Relaxed structures from a DFT study of these cases:
- the reaction C2H3O2* + H2 → AcOH + H* at a full inhibitor layer of acetic acid (bound by AcOH + OH* → C2H3O2* + H2O; 3.9 per nm²) on amorphous Ta2O5 with 4.7 OH per nm²
- H2 adsorbed on a full inhibitor layer of acetic acid (bound by AcOH + OH* → C2H3O2* + H2O; 3.9 per nm²) on amorphous Ta2O5 with 4.7 OH per nm²

They can include metastable forms and reference structures, such as a clean host or a free molecule. Learned potentials proposed many of the starting structures, and made any amorphous part.

A slab (C10H22O71Ta24), relaxed in r2SCAN+rVV10 with the first 49 atoms held:
127
Lattice="11.1278 0 0 -0.443 11.4116 0 0 0 30" pbc="T T F"
H 3.724 9.519 6
H 2.882 7.387 6.176
O 2.842 9.295 6.318
O 2.924 6.495 6.567
H 0.595 9.244 6.573
H 1.854 0.684 7.546
O 0.745 9.534 7.479
H 6.773 5.905 7.679
O 9.882 7.999 7.74
O 7.698 6.181 7.752
O 4.599 10.291 7.785
O 2.536 0.328 8.125
O 4.84 5.154 8.054
Ta 2.679 9.712 8.248
Ta 3.183 6.081 8.387
O 7.596 0.341 8.471
O 9.711 10.951 8.577
H 5.228 4.593 8.747
O 1.61 5.16 8.701
O 10.525 2.332 8.774
O 10.202 5.142 8.752
Ta 9.133 6.652 8.841
O 3.209 7.957 8.753
Ta 5.841 0.005 9.033
O 1.934 2.64 8.963
Ta 10.502 9.309 9.037
O 4.866 1.625 9.154
Ta 9.224 1.087 9.33
Ta 0.371 3.85 9.551
O 7.918 2.576 9.663
O 1.227 9.525 9.707
Ta 3.028 1.444 9.814
O 8.508 8.423 9.819
O 3.427 10.754 9.916
O -0.254 7.551 10.129
O 3.652 5.793 10.381
O 8.093 5.995 10.474
O 5.946 4.169 10.618
O 5.814 10.594 10.649
Ta 7.89 4.029 10.814
O 9.86 3.814 10.904
O 9.649 0.663 11.041
O 5.704 8.032 10.97
O 10.435 9.963 11.014
O 1.763 1.004 11.234
O 3.557 2.826 11.165
O 1.224 3.877 11.188
Ta 7.494 7.897 11.373
O 2.809 8.551 11.393
Ta 4.337 4.612 11.554
Ta 0.838 8.46 11.564
Ta 4.321 9.637 11.631
Ta 0.265 0.023 12.189
O 7.663 9.486 12.398
O -0.065 2.034 12.521
O 7.999 3.561 12.578
O 1.167 6.873 12.582
O 3.662 11.112 12.603
Ta 1.959 2.713 12.717
O 1.01 9.978 12.697
O 2.905 4.645 12.932
O 5.396 5.444 12.923
O 9.982 5.472 12.948
Ta 10.062 3.593 12.958
O 10.003 8.28 13
O 7.663 6.877 13.066
O 4.959 8.989 13.357
O 1.639 0.894 13.667
O 3.572 2.333 13.706
O 0.776 3.919 13.808
O 9.927 11.058 13.763
Ta 8.683 9.702 13.966
Ta 1.819 5.832 14.098
Ta 3.444 0.474 14.317
Ta 9.709 6.83 14.261
Ta 6.549 5.852 14.352
O 3.081 7.159 14.43
O 9.334 3.038 14.634
O 2.979 9.976 14.894
O 5.334 0.716 14.958
Ta 4.21 8.596 15.049
O 7.52 10.816 14.97
O 0.206 6.502 15.067
O 6.424 4.101 15.191
O 8.394 5.623 15.186
O 8.856 8.342 15.25
O 5.67 7.084 15.334
O 2.404 4.954 15.744
Ta 8.058 3.508 15.932
Ta 6.586 0.052 16.104
O 2.822 0.846 16.13
H 0.229 1.005 16.118
O 5.374 9.704 16.236
O 7.562 1.813 16.415
H 4.076 3.221 16.455
O 3.337 7.989 16.943
C 2.551 4.632 17.02
C 2.015 0.33 17.062
C 0.684 1.025 17.112
O 9.76 3.965 17.15
C 3.805 3.854 17.297
H 0.827 2.078 17.365
H 4.62 4.572 17.444
H 5.088 9.182 17.746
H 0.029 0.552 17.84
O 5.453 0.694 17.845
O 7.773 4.518 17.8
O 1.907 10.824 17.775
O 1.754 4.964 17.874
C 9.041 4.594 17.989
C 3.498 8.292 18.14
O 6.88 11.038 18.136
H 3.694 3.265 18.204
C 6.313 0.211 18.648
O 4.565 8.907 18.561
H 9.616 6.452 18.723
H 2.039 6.987 18.919
H 1.695 8.723 19.046
C 9.636 5.412 19.065
H 10.673 5.124 19.221
C 2.471 7.96 19.15
H 9.037 5.351 19.971
C 6.132 0.331 20.117
H 2.881 8 20.156
H 6.191 1.386 20.39
H 4.69 11.393 20.376
H 6.448 11.177 20.65

A slab (C10H24O71Ta24), relaxed in r2SCAN+rVV10 with the first 49 atoms held:
129
Lattice="11.1278 0 0 -0.443 11.4116 0 0 0 30" pbc="T T F"
H 3.724 9.519 6
H 2.882 7.387 6.176
O 2.842 9.295 6.318
O 2.924 6.495 6.567
H 0.595 9.244 6.573
H 1.854 0.684 7.546
O 0.745 9.534 7.479
H 6.773 5.905 7.679
O 9.882 7.999 7.74
O 7.698 6.181 7.752
O 4.599 10.291 7.785
O 2.536 0.328 8.125
O 4.84 5.154 8.054
Ta 2.679 9.712 8.248
Ta 3.183 6.081 8.387
O 7.596 0.341 8.471
O 9.711 10.951 8.577
H 5.228 4.593 8.747
O 1.61 5.16 8.701
O 10.525 2.332 8.774
O 10.202 5.142 8.752
Ta 9.133 6.652 8.841
O 3.209 7.957 8.753
Ta 5.841 0.005 9.033
O 1.934 2.64 8.963
Ta 10.502 9.309 9.037
O 4.866 1.625 9.154
Ta 9.224 1.087 9.33
Ta 0.371 3.85 9.551
O 7.918 2.576 9.663
O 1.227 9.525 9.707
Ta 3.028 1.444 9.814
O 8.508 8.423 9.819
O 3.427 10.754 9.916
O -0.254 7.551 10.129
O 3.652 5.793 10.381
O 8.093 5.995 10.474
O 5.946 4.169 10.618
O 5.814 10.594 10.649
Ta 7.89 4.029 10.814
O 9.86 3.814 10.904
O 9.649 0.663 11.041
O 5.704 8.032 10.97
O 10.435 9.963 11.014
O 1.763 1.004 11.234
O 3.557 2.826 11.165
O 1.224 3.877 11.188
Ta 7.494 7.897 11.373
O 2.809 8.551 11.393
Ta 4.334 4.611 11.555
Ta 0.835 8.46 11.566
Ta 4.331 9.615 11.627
Ta 0.269 0.023 12.187
O 7.653 9.485 12.402
O -0.064 2.032 12.529
O 7.999 3.561 12.579
O 1.168 6.88 12.589
O 3.69 11.128 12.593
Ta 1.959 2.718 12.72
O 1.018 9.982 12.693
O 2.901 4.652 12.936
O 5.396 5.445 12.917
O 9.987 5.468 12.948
Ta 10.057 3.59 12.962
O 9.999 8.285 12.992
O 7.667 6.871 13.056
O 4.928 8.971 13.352
O 1.656 0.897 13.673
O 3.584 2.34 13.69
O 0.774 3.915 13.814
O 9.936 11.059 13.763
Ta 8.676 9.717 13.967
Ta 1.809 5.831 14.109
Ta 3.48 0.471 14.277
Ta 6.552 5.848 14.345
Ta 9.702 6.835 14.252
O 3.062 7.153 14.474
O 9.327 3.04 14.641
O 2.981 9.995 14.887
O 5.312 0.746 15.014
O 7.527 10.844 14.967
O 0.194 6.508 15.067
Ta 4.206 8.6 15.075
O 6.422 4.102 15.192
O 8.392 5.634 15.182
O 8.845 8.351 15.24
O 5.675 7.084 15.321
H 0.202 1.165 15.787
O 2.363 4.936 15.762
Ta 8.05 3.504 15.944
Ta 6.581 0.026 16.126
O 2.817 0.86 16.137
O 5.382 9.709 16.185
O 7.549 1.823 16.443
H 3.929 3.155 16.695
C 0.579 1.236 16.811
C 1.852 0.456 16.909
H 0.778 2.295 16.991
O 3.42 8.03 16.96
H 4.705 4.661 17.145
C 2.594 4.798 17.06
O 9.74 3.985 17.165
C 3.844 4.019 17.353
H 10.965 0.864 17.513
H 7.517 7.892 17.451
O 1.523 10.914 17.683
O 7.752 4.559 17.792
O 5.465 0.591 17.904
O 1.868 5.268 17.912
C 9.017 4.641 17.983
H 2.64 10.059 18.078
O 6.945 11.012 18.121
H 7.532 7.895 18.195
C 3.62 8.33 18.158
H 3.868 3.714 18.397
H 9.792 6.473 18.574
H 5.181 6.966 18.551
C 6.355 0.097 18.671
O 3.242 9.438 18.681
C 9.617 5.493 19.029
C 4.293 7.352 19.051
H 3.601 6.513 19.181
H 10.588 5.099 19.322
H 8.938 5.618 19.868
H 4.54 7.788 20.014
C 6.165 0.087 20.145
H 4.848 10.885 20.369
H 5.944 1.099 20.486
H 6.601 11.107 20.648

A slab (C10H24O71Ta24), relaxed in r2SCAN+rVV10 with the first 49 atoms held:
129
Lattice="11.1278 0 0 -0.443 11.4116 0 0 0 30" pbc="T T F"
H 3.724 9.519 6
H 2.882 7.387 6.176
O 2.842 9.295 6.318
O 2.924 6.495 6.567
H 0.595 9.244 6.573
H 1.854 0.684 7.546
O 0.745 9.534 7.479
H 6.773 5.905 7.679
O 9.882 7.999 7.74
O 7.698 6.181 7.752
O 4.599 10.291 7.785
O 2.536 0.328 8.125
O 4.84 5.154 8.054
Ta 2.679 9.712 8.248
Ta 3.183 6.081 8.387
O 7.596 0.341 8.471
O 9.711 10.951 8.577
H 5.228 4.593 8.747
O 1.61 5.16 8.701
O 10.525 2.332 8.774
O 10.202 5.142 8.752
Ta 9.133 6.652 8.841
O 3.209 7.957 8.753
Ta 5.841 0.005 9.033
O 1.934 2.64 8.963
Ta 10.502 9.309 9.037
O 4.866 1.625 9.154
Ta 9.224 1.087 9.33
Ta 0.371 3.85 9.551
O 7.918 2.576 9.663
O 1.227 9.525 9.707
Ta 3.028 1.444 9.814
O 8.508 8.423 9.819
O 3.427 10.754 9.916
O -0.254 7.551 10.129
O 3.652 5.793 10.381
O 8.093 5.995 10.474
O 5.946 4.169 10.618
O 5.814 10.594 10.649
Ta 7.89 4.029 10.814
O 9.86 3.814 10.904
O 9.649 0.663 11.041
O 5.704 8.032 10.97
O 10.435 9.963 11.014
O 1.763 1.004 11.234
O 3.557 2.826 11.165
O 1.224 3.877 11.188
Ta 7.494 7.897 11.373
O 2.809 8.551 11.393
Ta 4.338 4.614 11.551
Ta 0.842 8.47 11.554
Ta 4.32 9.643 11.651
Ta 0.264 0.028 12.188
O 7.67 9.49 12.38
O -0.068 2.037 12.526
O 8.007 3.562 12.58
O 1.166 6.857 12.554
O 3.66 11.105 12.639
Ta 1.966 2.704 12.717
O 1.009 9.976 12.699
O 2.914 4.633 12.935
O 5.399 5.467 12.9
Ta 10.064 3.6 12.962
O 9.987 5.478 12.962
O 10.007 8.279 13.004
O 7.672 6.886 13.068
O 4.938 8.972 13.369
O 1.631 0.884 13.655
O 3.565 2.31 13.719
O 0.785 3.918 13.814
O 9.93 11.058 13.762
Ta 8.675 9.711 13.957
Ta 1.817 5.85 14.06
Ta 6.555 5.85 14.336
Ta 9.705 6.841 14.273
Ta 3.413 0.455 14.366
O 3.083 7.147 14.393
O 9.347 3.076 14.657
O 7.484 10.852 14.884
O 2.997 9.971 14.962
O 5.256 0.717 15.115
O 6.428 4.077 15.115
O 0.218 6.517 15.066
Ta 4.243 8.573 15.092
O 8.383 5.644 15.194
O 8.848 8.362 15.25
O 5.658 7.051 15.339
H 0.131 0.907 15.685
O 2.43 4.95 15.743
Ta 8.03 3.507 15.931
H 0.524 2.582 16.008
O 2.698 0.882 16.135
Ta 6.165 11.408 16.125
H 4.195 3.227 16.158
O 5.409 9.674 16.2
O 7.532 1.823 16.415
C 0.44 1.595 16.472
O 3.347 7.868 16.904
C 1.769 1.215 17.043
C 2.8 4.662 16.951
C 3.953 3.722 17.094
H 10.829 1.643 17.268
O 9.604 4.071 17.263
H 4.812 4.321 17.413
H 2.582 10.367 17.37
O 7.555 4.553 17.758
C 2.607 8.306 17.818
O 7.493 10.832 17.848
H 3.745 2.999 17.882
C 8.795 4.679 18.039
O 2.254 5.142 17.95
O 5.966 0.305 18.125
H 1.907 6.531 18.112
H 6.51 8.007 18.061
O 2.027 1.22 18.224
C 2.643 9.72 18.244
O 1.796 7.522 18.434
H 6.4 7.466 18.561
C 6.603 11.242 18.64
H 3.62 9.927 18.688
H 9.397 6.538 18.756
H 1.856 9.957 18.951
C 9.279 5.524 19.151
H 10.252 5.179 19.493
H 8.548 5.559 19.955
C 6.766 11.212 20.117
H 7.63 10.616 20.395
H 7.343 0.825 20.469
H 5.858 10.83 20.582

A slab (C10H22O71Ta24), relaxed in r2SCAN+rVV10 with the first 49 atoms held:
127
Lattice="11.1278 0 0 -0.443 11.4116 0 0 0 30" pbc="T T F"
H 3.724 9.519 6
H 2.882 7.387 6.176
O 2.842 9.295 6.318
O 2.924 6.495 6.567
H 0.595 9.244 6.573
H 1.854 0.684 7.546
O 0.745 9.534 7.479
H 6.773 5.905 7.679
O 9.882 7.999 7.74
O 7.698 6.181 7.752
O 4.599 10.291 7.785
O 2.536 0.328 8.125
O 4.84 5.154 8.054
Ta 2.679 9.712 8.248
Ta 3.183 6.081 8.387
O 7.596 0.341 8.471
O 9.711 10.951 8.577
H 5.228 4.593 8.747
O 1.61 5.16 8.701
O 10.525 2.332 8.774
O 10.202 5.142 8.752
Ta 9.133 6.652 8.841
O 3.209 7.957 8.753
Ta 5.841 0.005 9.033
O 1.934 2.64 8.963
Ta 10.502 9.309 9.037
O 4.866 1.625 9.154
Ta 9.224 1.087 9.33
Ta 0.371 3.85 9.551
O 7.918 2.576 9.663
O 1.227 9.525 9.707
Ta 3.028 1.444 9.814
O 8.508 8.423 9.819
O 3.427 10.754 9.916
O -0.254 7.551 10.129
O 3.652 5.793 10.381
O 8.093 5.995 10.474
O 5.946 4.169 10.618
O 5.814 10.594 10.649
Ta 7.89 4.029 10.814
O 9.86 3.814 10.904
O 9.649 0.663 11.041
O 5.704 8.032 10.97
O 10.435 9.963 11.014
O 1.763 1.004 11.234
O 3.557 2.826 11.165
O 1.224 3.877 11.188
Ta 7.494 7.897 11.373
O 2.809 8.551 11.393
Ta 4.337 4.612 11.554
Ta 0.838 8.46 11.563
Ta 4.321 9.637 11.631
Ta 0.265 0.024 12.189
O 7.663 9.486 12.397
O -0.065 2.034 12.521
O 7.999 3.562 12.578
O 1.167 6.873 12.581
O 3.663 11.112 12.605
Ta 1.958 2.713 12.717
O 1.01 9.978 12.697
O 2.905 4.643 12.932
O 5.396 5.446 12.922
O 9.982 5.472 12.948
Ta 10.062 3.593 12.957
O 10.003 8.28 12.999
O 7.664 6.877 13.067
O 4.959 8.989 13.357
O 1.638 0.894 13.667
O 3.571 2.331 13.707
O 0.776 3.919 13.808
O 9.926 11.058 13.763
Ta 8.683 9.702 13.965
Ta 1.817 5.831 14.097
Ta 3.441 0.473 14.318
Ta 9.708 6.83 14.26
Ta 6.549 5.853 14.352
O 3.082 7.158 14.428
O 9.334 3.037 14.633
O 2.978 9.974 14.894
O 5.329 0.716 14.968
Ta 4.209 8.595 15.048
O 7.517 10.815 14.968
O 0.206 6.502 15.066
O 6.423 4.101 15.189
O 8.393 5.623 15.186
O 8.857 8.343 15.25
O 5.67 7.084 15.335
O 2.404 4.953 15.742
Ta 8.058 3.508 15.931
Ta 6.587 0.05 16.105
O 2.818 0.84 16.132
H 0.22 0.97 16.128
O 5.373 9.702 16.238
O 7.56 1.813 16.413
H 4.09 3.228 16.428
O 3.336 7.983 16.94
C 2.556 4.621 17.015
C 2.017 0.311 17.062
C 0.68 0.993 17.12
O 9.761 3.964 17.148
C 3.812 3.843 17.282
H 0.814 2.048 17.372
H 4.623 4.56 17.448
H 5.09 9.176 17.735
O 7.776 4.519 17.799
O 1.918 10.803 17.769
H 0.033 0.513 17.85
O 5.493 0.671 17.875
O 1.762 4.945 17.875
C 9.043 4.594 17.987
C 3.505 8.279 18.137
O 6.93 11.021 18.121
H 3.699 3.234 18.176
O 4.575 8.893 18.555
C 6.373 0.186 18.657
H 9.596 6.456 18.73
H 2.064 6.96 18.927
H 1.7 8.692 19.049
C 9.64 5.413 19.061
H 10.683 5.14 19.202
C 2.487 7.939 19.153
H 9.054 5.333 19.974
C 6.211 0.273 20.131
H 2.9 7.985 20.157
H 5.907 1.282 20.407
H 4.96 11.008 20.416
H 6.683 11.396 20.64

A slab (C10H22O71Ta24), relaxed in r2SCAN+rVV10 with the first 49 atoms held:
127
Lattice="11.1278 0 0 -0.443 11.4116 0 0 0 30" pbc="T T F"
H 3.724 9.519 6
H 2.882 7.387 6.176
O 2.842 9.295 6.318
O 2.924 6.495 6.567
H 0.595 9.244 6.573
H 1.854 0.684 7.546
O 0.745 9.534 7.479
H 6.773 5.905 7.679
O 9.882 7.999 7.74
O 7.698 6.181 7.752
O 4.599 10.291 7.785
O 2.536 0.328 8.125
O 4.84 5.154 8.054
Ta 2.679 9.712 8.248
Ta 3.183 6.081 8.387
O 7.596 0.341 8.471
O 9.711 10.951 8.577
H 5.228 4.593 8.747
O 1.61 5.16 8.701
O 10.525 2.332 8.774
O 10.202 5.142 8.752
Ta 9.133 6.652 8.841
O 3.209 7.957 8.753
Ta 5.841 0.005 9.033
O 1.934 2.64 8.963
Ta 10.502 9.309 9.037
O 4.866 1.625 9.154
Ta 9.224 1.087 9.33
Ta 0.371 3.85 9.551
O 7.918 2.576 9.663
O 1.227 9.525 9.707
Ta 3.028 1.444 9.814
O 8.508 8.423 9.819
O 3.427 10.754 9.916
O -0.254 7.551 10.129
O 3.652 5.793 10.381
O 8.093 5.995 10.474
O 5.946 4.169 10.618
O 5.814 10.594 10.649
Ta 7.89 4.029 10.814
O 9.86 3.814 10.904
O 9.649 0.663 11.041
O 5.704 8.032 10.97
O 10.435 9.963 11.014
O 1.763 1.004 11.234
O 3.557 2.826 11.165
O 1.224 3.877 11.188
Ta 7.494 7.897 11.373
O 2.809 8.551 11.393
Ta 4.342 4.618 11.551
Ta 0.843 8.472 11.554
Ta 4.323 9.634 11.652
Ta 0.252 0.031 12.188
O 7.66 9.483 12.401
O -0.068 2.039 12.517
O 1.173 6.854 12.548
O 8.019 3.558 12.581
O 3.648 11.105 12.619
Ta 1.968 2.703 12.71
O 1.005 9.979 12.699
O 2.923 4.624 12.934
O 5.4 5.495 12.885
Ta 10.078 3.613 12.957
O 9.997 5.489 12.954
O 10.012 8.278 13.019
O 7.681 6.889 13.071
O 4.917 8.971 13.376
O 1.608 0.881 13.663
O 3.558 2.294 13.706
O 0.797 3.917 13.811
O 9.912 11.061 13.758
Ta 8.675 9.699 13.976
Ta 1.821 5.847 14.051
Ta 3.381 0.429 14.336
Ta 6.553 5.856 14.331
Ta 9.713 6.834 14.286
O 3.091 7.129 14.387
O 9.404 3.125 14.673
O 2.977 9.967 14.938
O 5.252 0.71 15.041
O 7.519 10.788 14.997
O 6.428 4.074 15.058
O 0.231 6.509 15.068
Ta 4.233 8.57 15.114
O 8.383 5.637 15.2
O 5.642 7.041 15.346
O 8.875 8.348 15.269
O 2.445 4.935 15.741
H 0.154 0.917 15.827
Ta 8.026 3.507 15.9
H 4.267 3.221 15.989
Ta 6.545 0.023 16.104
O 2.737 0.892 16.128
H 0.565 2.595 16.087
O 5.406 9.66 16.194
O 7.547 1.786 16.255
C 0.508 1.621 16.581
C 2.92 4.627 16.901
O 3.25 7.926 16.882
H 1.27 9.933 16.86
C 4.063 3.672 16.954
C 1.873 1.254 17.077
H 4.936 4.238 17.289
H 10.945 1.694 17.416
O 9.416 3.897 17.441
C 2.239 8.225 17.577
H 3.857 2.915 17.71
O 7.345 4.447 17.716
C 1.813 9.633 17.759
H 2.675 10.293 17.837
O 6.203 0.263 18
O 2.474 5.101 17.956
H 1.903 6.325 17.973
O 2.205 1.294 18.241
C 8.508 4.349 18.226
O 1.535 7.331 18.15
H 1.161 9.734 18.622
C 6.443 1.106 19.029
O 7.49 1.69 19.155
H 4.35 1.317 19.437
C 8.794 4.688 19.632
H 9.833 4.986 19.749
C 5.289 1.179 19.977
H 8.107 5.453 19.986
H 8.621 3.773 20.206
H 5.212 0.221 20.497
H 5.449 1.971 20.703

A slab (C10H22O71Ta24), relaxed in r2SCAN+rVV10 with the first 49 atoms held:
127
Lattice="11.1278 0 0 -0.443 11.4116 0 0 0 30" pbc="T T F"
H 3.724 9.519 6
H 2.882 7.387 6.176
O 2.842 9.295 6.318
O 2.924 6.495 6.567
H 0.595 9.244 6.573
H 1.854 0.684 7.546
O 0.745 9.534 7.479
H 6.773 5.905 7.679
O 9.882 7.999 7.74
O 7.698 6.181 7.752
O 4.599 10.291 7.785
O 2.536 0.328 8.125
O 4.84 5.154 8.054
Ta 2.679 9.712 8.248
Ta 3.183 6.081 8.387
O 7.596 0.341 8.471
O 9.711 10.951 8.577
H 5.228 4.593 8.747
O 1.61 5.16 8.701
O 10.525 2.332 8.774
O 10.202 5.142 8.752
Ta 9.133 6.652 8.841
O 3.209 7.957 8.753
Ta 5.841 0.005 9.033
O 1.934 2.64 8.963
Ta 10.502 9.309 9.037
O 4.866 1.625 9.154
Ta 9.224 1.087 9.33
Ta 0.371 3.85 9.551
O 7.918 2.576 9.663
O 1.227 9.525 9.707
Ta 3.028 1.444 9.814
O 8.508 8.423 9.819
O 3.427 10.754 9.916
O -0.254 7.551 10.129
O 3.652 5.793 10.381
O 8.093 5.995 10.474
O 5.946 4.169 10.618
O 5.814 10.594 10.649
Ta 7.89 4.029 10.814
O 9.86 3.814 10.904
O 9.649 0.663 11.041
O 5.704 8.032 10.97
O 10.435 9.963 11.014
O 1.763 1.004 11.234
O 3.557 2.826 11.165
O 1.224 3.877 11.188
Ta 7.494 7.897 11.373
O 2.809 8.551 11.393
Ta 4.334 4.61 11.555
Ta 0.835 8.459 11.566
Ta 4.332 9.615 11.626
Ta 0.269 0.023 12.188
O 7.652 9.484 12.403
O -0.063 2.032 12.529
O 7.999 3.562 12.579
O 1.168 6.879 12.589
O 3.692 11.131 12.592
Ta 1.958 2.719 12.72
O 1.017 9.981 12.693
O 2.899 4.652 12.934
O 5.396 5.44 12.92
O 9.987 5.468 12.949
Ta 10.057 3.59 12.962
O 9.998 8.284 12.991
O 7.664 6.871 13.056
O 4.93 8.973 13.35
O 1.655 0.895 13.672
O 3.581 2.341 13.693
O 0.773 3.914 13.816
O 9.936 11.057 13.763
Ta 8.674 9.716 13.97
Ta 1.81 5.83 14.11
Ta 3.479 0.468 14.275
Ta 6.553 5.848 14.347
Ta 9.704 6.836 14.252
O 3.063 7.152 14.469
O 9.325 3.035 14.638
O 2.981 9.993 14.879
O 5.309 0.75 15.016
O 7.525 10.847 14.967
O 0.196 6.506 15.068
Ta 4.205 8.598 15.072
O 6.427 4.1 15.193
O 8.394 5.634 15.179
O 8.849 8.352 15.242
O 5.673 7.084 15.32
H 0.198 1.159 15.76
O 2.375 4.937 15.758
Ta 8.053 3.501 15.945
Ta 6.578 0.026 16.126
O 2.813 0.846 16.139
O 5.379 9.711 16.185
O 7.552 1.822 16.449
H 4.026 3.202 16.492
C 0.569 1.235 16.786
C 1.836 0.447 16.897
H 0.774 2.293 16.959
C 2.639 4.761 17.045
O 3.407 8.049 16.953
O 9.756 3.989 17.152
C 3.86 3.92 17.293
H 4.728 4.587 17.321
H 10.947 0.873 17.486
O 1.489 10.902 17.672
O 7.773 4.571 17.787
O 5.472 0.6 17.906
O 1.966 5.25 17.928
C 9.041 4.661 17.962
C 3.647 8.377 18.137
H 2.602 10.074 18.066
O 6.941 11.001 18.12
H 3.783 3.417 18.255
H 5.337 7.167 18.486
H 9.593 6.562 18.596
C 6.358 0.1 18.671
O 3.24 9.471 18.662
C 9.645 5.54 18.983
C 4.418 7.448 19.004
H 10.693 5.287 19.128
H 3.817 6.541 19.12
H 9.072 5.505 19.908
H 4.634 7.884 19.975
C 6.176 0.104 20.146
H 4.866 10.896 20.38
H 5.947 1.118 20.477
H 6.618 11.137 20.649

A slab (C8H20O69Ta24), relaxed in r2SCAN+rVV10 with the first 49 atoms held:
121
Lattice="11.1278 0 0 -0.443 11.4116 0 0 0 30" pbc="T T F"
H 3.724 9.519 6
H 2.882 7.387 6.176
O 2.842 9.295 6.318
O 2.924 6.495 6.567
H 0.595 9.244 6.573
H 1.854 0.684 7.546
O 0.745 9.534 7.479
H 6.773 5.905 7.679
O 9.882 7.999 7.74
O 7.698 6.181 7.752
O 4.599 10.291 7.785
O 2.536 0.328 8.125
O 4.84 5.154 8.054
Ta 2.679 9.712 8.248
Ta 3.183 6.081 8.387
O 7.596 0.341 8.471
O 9.711 10.951 8.577
H 5.228 4.593 8.747
O 1.61 5.16 8.701
O 10.525 2.332 8.774
O 10.202 5.142 8.752
Ta 9.133 6.652 8.841
O 3.209 7.957 8.753
Ta 5.841 0.005 9.033
O 1.934 2.64 8.963
Ta 10.502 9.309 9.037
O 4.866 1.625 9.154
Ta 9.224 1.087 9.33
Ta 0.371 3.85 9.551
O 7.918 2.576 9.663
O 1.227 9.525 9.707
Ta 3.028 1.444 9.814
O 8.508 8.423 9.819
O 3.427 10.754 9.916
O -0.254 7.551 10.129
O 3.652 5.793 10.381
O 8.093 5.995 10.474
O 5.946 4.169 10.618
O 5.814 10.594 10.649
Ta 7.89 4.029 10.814
O 9.86 3.814 10.904
O 9.649 0.663 11.041
O 5.704 8.032 10.97
O 10.435 9.963 11.014
O 1.763 1.004 11.234
O 3.557 2.826 11.165
O 1.224 3.877 11.188
Ta 7.494 7.897 11.373
O 2.809 8.551 11.393
Ta 4.34 4.615 11.551
Ta 0.848 8.471 11.553
Ta 4.319 9.645 11.664
Ta 0.259 0.031 12.182
O 7.662 9.48 12.412
O -0.075 2.037 12.517
O 8.01 3.558 12.579
O 1.174 6.855 12.559
O 3.661 11.118 12.63
Ta 1.964 2.702 12.711
O 1.011 9.977 12.694
O 2.917 4.63 12.931
O 5.399 5.471 12.902
Ta 10.067 3.601 12.96
O 9.996 5.479 12.952
O 10.02 8.273 13.02
O 7.677 6.885 13.072
O 4.906 8.963 13.38
O 1.614 0.886 13.651
O 3.555 2.309 13.708
O 0.788 3.912 13.815
O 9.935 11.05 13.756
Ta 8.708 9.679 13.968
Ta 1.824 5.841 14.055
Ta 6.554 5.858 14.337
Ta 9.72 6.818 14.287
Ta 3.387 0.45 14.362
O 3.088 7.126 14.407
O 9.359 3.081 14.659
O 2.978 9.978 14.923
O 7.594 10.795 15.017
O 5.21 0.765 15.128
O 6.44 4.077 15.096
O 0.232 6.491 15.079
Ta 4.222 8.578 15.128
O 8.389 5.636 15.193
O 5.649 7.054 15.344
O 8.888 8.332 15.271
H 0.095 0.887 15.703
O 2.458 4.913 15.746
Ta 8.032 3.502 15.928
H 0.467 2.567 16.017
H 4.279 3.188 15.985
Ta 6.588 0.018 16.059
O 2.66 0.884 16.118
O 5.397 9.692 16.189
O 7.539 1.804 16.386
C 0.405 1.581 16.484
H 1.156 9.836 16.594
C 2.949 4.606 16.896
O 3.211 7.984 16.882
C 1.75 1.228 17.036
C 4.051 3.607 16.959
H 10.806 1.623 17.292
O 9.572 4.038 17.295
H 4.928 4.119 17.362
C 2.116 8.199 17.484
C 1.549 9.567 17.577
H 3.782 2.826 17.671
O 7.519 4.547 17.738
H 6.518 0.066 17.829
H 2.33 10.289 17.808
H 1.935 6.254 17.921
O 2.547 5.117 17.957
O 1.461 7.262 18.037
C 8.748 4.635 18.071
O 2.034 1.263 18.21
H 0.755 9.606 18.316
H 9.682 6.326 18.855
C 9.214 5.413 19.235
H 9.989 4.858 19.762
H 8.388 5.672 19.889
